Relaxed structures from a DFT study of CH4 adsorbed on W(110)

They can include metastable forms and reference structures, such as a clean host or a free molecule. Learned potentials proposed many of the starting structures, and made any amorphous part.

A slab (CH4W64), relaxed in rev-vdW-DF2 with the first 32 atoms held:
69
Lattice="10.9878 0 0 -3.6626 10.3594 0 0 0 25" pbc="T T F"
W 0 0 6
W 2.747 0 6
W 5.494 0 6
W 8.241 0 6
W -0.916 2.59 6
W 1.831 2.59 6
W 4.578 2.59 6
W 7.325 2.59 6
W -1.831 5.18 6
W 0.916 5.18 6
W 3.663 5.18 6
W 6.41 5.18 6
W -2.747 7.769 6
W 0 7.769 6
W 2.747 7.769 6
W 5.494 7.769 6
W 0.916 1.295 8.243
W 3.663 1.295 8.243
W 6.41 1.295 8.243
W 9.156 1.295 8.243
W 0 3.885 8.243
W 2.747 3.885 8.243
W 5.494 3.885 8.243
W 8.241 3.885 8.243
W -0.916 6.475 8.243
W 1.831 6.475 8.243
W 4.578 6.475 8.243
W 7.325 6.475 8.243
W -1.831 9.064 8.243
W 0.916 9.064 8.243
W 3.663 9.064 8.243
W 6.41 9.064 8.243
W 0 -0.001 10.489
W 2.747 0 10.489
W 5.494 0 10.489
W 8.241 0 10.489
W -0.915 2.59 10.489
W 1.832 2.59 10.489
W 4.578 2.59 10.489
W 7.326 2.59 10.488
W -1.831 5.18 10.489
W 0.915 5.18 10.489
W 3.663 5.18 10.49
W 6.41 5.18 10.488
W -2.747 7.769 10.489
W 0 7.77 10.489
W 2.747 7.77 10.489
W 5.493 7.769 10.489
W 0.916 1.295 12.658
W 3.662 1.294 12.657
W 6.41 1.294 12.657
W 9.156 1.295 12.657
W 0 3.885 12.657
W 2.746 3.884 12.656
W 5.494 3.883 12.654
W 8.241 3.885 12.656
W -0.915 6.475 12.657
W 1.83 6.474 12.655
W 4.577 6.475 12.659
W 7.327 6.475 12.654
W -1.831 9.065 12.657
W 0.916 9.064 12.657
W 3.662 9.066 12.655
W 6.41 9.066 12.656
H 4.273 6.077 15.805
H 5.459 7.366 16.189
H 5.919 5.642 16.36
C 5.102 6.366 16.466
H 4.746 6.376 17.504

A slab (CH4W64), relaxed in rev-vdW-DF2 with the first 32 atoms held:
69
Lattice="10.9878 0 0 -3.6626 10.3594 0 0 0 25" pbc="T T F"
W 0 0 6
W 2.747 0 6
W 5.494 0 6
W 8.241 0 6
W -0.916 2.59 6
W 1.831 2.59 6
W 4.578 2.59 6
W 7.325 2.59 6
W -1.831 5.18 6
W 0.916 5.18 6
W 3.663 5.18 6
W 6.41 5.18 6
W -2.747 7.769 6
W 0 7.769 6
W 2.747 7.769 6
W 5.494 7.769 6
W 0.916 1.295 8.243
W 3.663 1.295 8.243
W 6.41 1.295 8.243
W 9.156 1.295 8.243
W 0 3.885 8.243
W 2.747 3.885 8.243
W 5.494 3.885 8.243
W 8.241 3.885 8.243
W -0.916 6.475 8.243
W 1.831 6.475 8.243
W 4.578 6.475 8.243
W 7.325 6.475 8.243
W -1.831 9.064 8.243
W 0.916 9.064 8.243
W 3.663 9.064 8.243
W 6.41 9.064 8.243
W 0 0 10.489
W 2.748 0.001 10.489
W 5.494 0 10.488
W 8.241 0 10.489
W -0.916 2.59 10.488
W 1.831 2.59 10.488
W 4.578 2.589 10.49
W 7.325 2.59 10.489
W -1.831 5.18 10.489
W 0.915 5.18 10.488
W 3.663 5.18 10.489
W 6.409 5.179 10.49
W -2.746 7.77 10.49
W 0 7.769 10.489
W 2.747 7.769 10.489
W 5.494 7.769 10.489
W 0.913 1.294 12.654
W 3.664 1.295 12.66
W 6.412 1.295 12.655
W 9.156 1.295 12.657
W 0 3.885 12.656
W 2.747 3.887 12.654
W 5.495 3.886 12.657
W 8.241 3.885 12.657
W -0.916 6.474 12.657
W 1.831 6.475 12.657
W 4.578 6.475 12.657
W 7.325 6.475 12.658
W -1.832 9.063 12.656
W 0.916 9.062 12.654
W 3.663 9.065 12.657
W 6.409 9.064 12.657
H 4.068 1.337 15.709
H 2.424 1.842 16.216
H 2.921 0.126 16.367
C 3.26 1.167 16.437
H 3.642 1.367 17.445

A slab (CH4W64), relaxed in rev-vdW-DF2 with the first 32 atoms held:
69
Lattice="10.9878 0 0 -3.6626 10.3594 0 0 0 25" pbc="T T F"
W 0 0 6
W 2.747 0 6
W 5.494 0 6
W 8.241 0 6
W -0.916 2.59 6
W 1.831 2.59 6
W 4.578 2.59 6
W 7.325 2.59 6
W -1.831 5.18 6
W 0.916 5.18 6
W 3.663 5.18 6
W 6.41 5.18 6
W -2.747 7.769 6
W 0 7.769 6
W 2.747 7.769 6
W 5.494 7.769 6
W 0.916 1.295 8.243
W 3.663 1.295 8.243
W 6.41 1.295 8.243
W 9.156 1.295 8.243
W 0 3.885 8.243
W 2.747 3.885 8.243
W 5.494 3.885 8.243
W 8.241 3.885 8.243
W -0.916 6.475 8.243
W 1.831 6.475 8.243
W 4.578 6.475 8.243
W 7.325 6.475 8.243
W -1.831 9.064 8.243
W 0.916 9.064 8.243
W 3.663 9.064 8.243
W 6.41 9.064 8.243
W 0 0.001 10.49
W 2.747 0 10.489
W 5.494 0 10.489
W 8.241 0 10.489
W -0.916 2.59 10.489
W 1.832 2.591 10.49
W 4.578 2.59 10.488
W 7.326 2.59 10.489
W -1.831 5.18 10.488
W 0.916 5.18 10.488
W 3.662 5.179 10.489
W 6.41 5.18 10.489
W -2.747 7.77 10.489
W 0 7.77 10.488
W 2.747 7.77 10.489
W 5.494 7.769 10.49
W 0.915 1.294 12.657
W 3.663 1.293 12.655
W 6.409 1.295 12.657
W 9.156 1.295 12.657
W -0.002 3.884 12.654
W 2.747 3.885 12.66
W 5.496 3.885 12.654
W 8.241 3.885 12.657
W -0.915 6.475 12.657
W 1.831 6.477 12.654
W 4.579 6.476 12.655
W 7.326 6.475 12.657
W -1.831 9.064 12.657
W 0.916 9.065 12.657
W 3.663 9.065 12.657
W 6.41 9.065 12.658
H 2.863 3.563 15.692
H 2.06 5.09 16.183
C 2.87 4.389 16.419
H 3.834 4.91 16.366
H 2.722 3.979 17.426
